Relaxed structures: Pm-3m ScRh3(100) on Fm-3m Al(100)

1 cell of ScRh3(100) on 2 of Al(100), with [001] along [001]; the film is strained by +2.2% and +2.2% in the plane and −2.5% along its normal. The learned potential PET-MAD placed the film on the substrate, for up to three pairs of terminations. DFT then relaxed up to 6 Å on each side of the interface, with the rest of the substrate held and the rest of the film rigid, and the same atoms of each slab alone.

The interface (12 Al, 9 Rh and 3 Sc atoms), relaxed in r2SCAN+rVV10:
24
Lattice="2.8127 2.8127 0 -2.8127 2.8127 0 0 0 34.56" pbc="T T F"
Al -1.409 4.216 6.736
Al 1.404 4.216 6.736
Al -0.002 2.811 8.765
Al 2.81 2.811 8.765
Al 1.406 1.406 10.779
Al 1.406 4.219 10.779
Al 0 0.001 12.814
Al 0 2.813 12.825
Al -1.407 1.409 14.875
Al 1.406 1.409 14.875
Al 0 0.003 16.927
Al 0 2.816 16.93
Rh -1.406 1.41 18.435
Rh 1.406 1.41 18.435
Rh 0 0.004 20.388
Sc 0 2.817 20.376
Rh -1.406 1.41 22.253
Rh 1.406 1.411 22.253
Rh 0 0.003 24.148
Sc -0.002 2.818 24.127
Rh -1.405 1.41 26.032
Rh 1.407 1.41 26.031
Rh -2.808 2.816 27.839
Sc 0.004 2.818 27.881

The strained slab of Pm-3m ScRh3(100) alone (9 Rh and 3 Sc atoms), relaxed in r2SCAN+rVV10:
12
Lattice="2.8127 2.8127 0 -2.8127 2.8127 0 0 0 22.4" pbc="T T F"
Rh -1.406 1.41 6.539
Rh 1.405 1.411 6.538
Sc -0.002 2.818 8.323
Rh -0.001 0.005 8.365
Rh -1.407 1.411 10.23
Rh 1.405 1.412 10.23
Rh -0.001 0.005 12.122
Sc -0.003 2.82 12.102
Rh -1.406 1.412 14.007
Rh 1.406 1.411 14.006
Rh 0.004 0.005 15.814
Sc 0.003 2.82 15.855
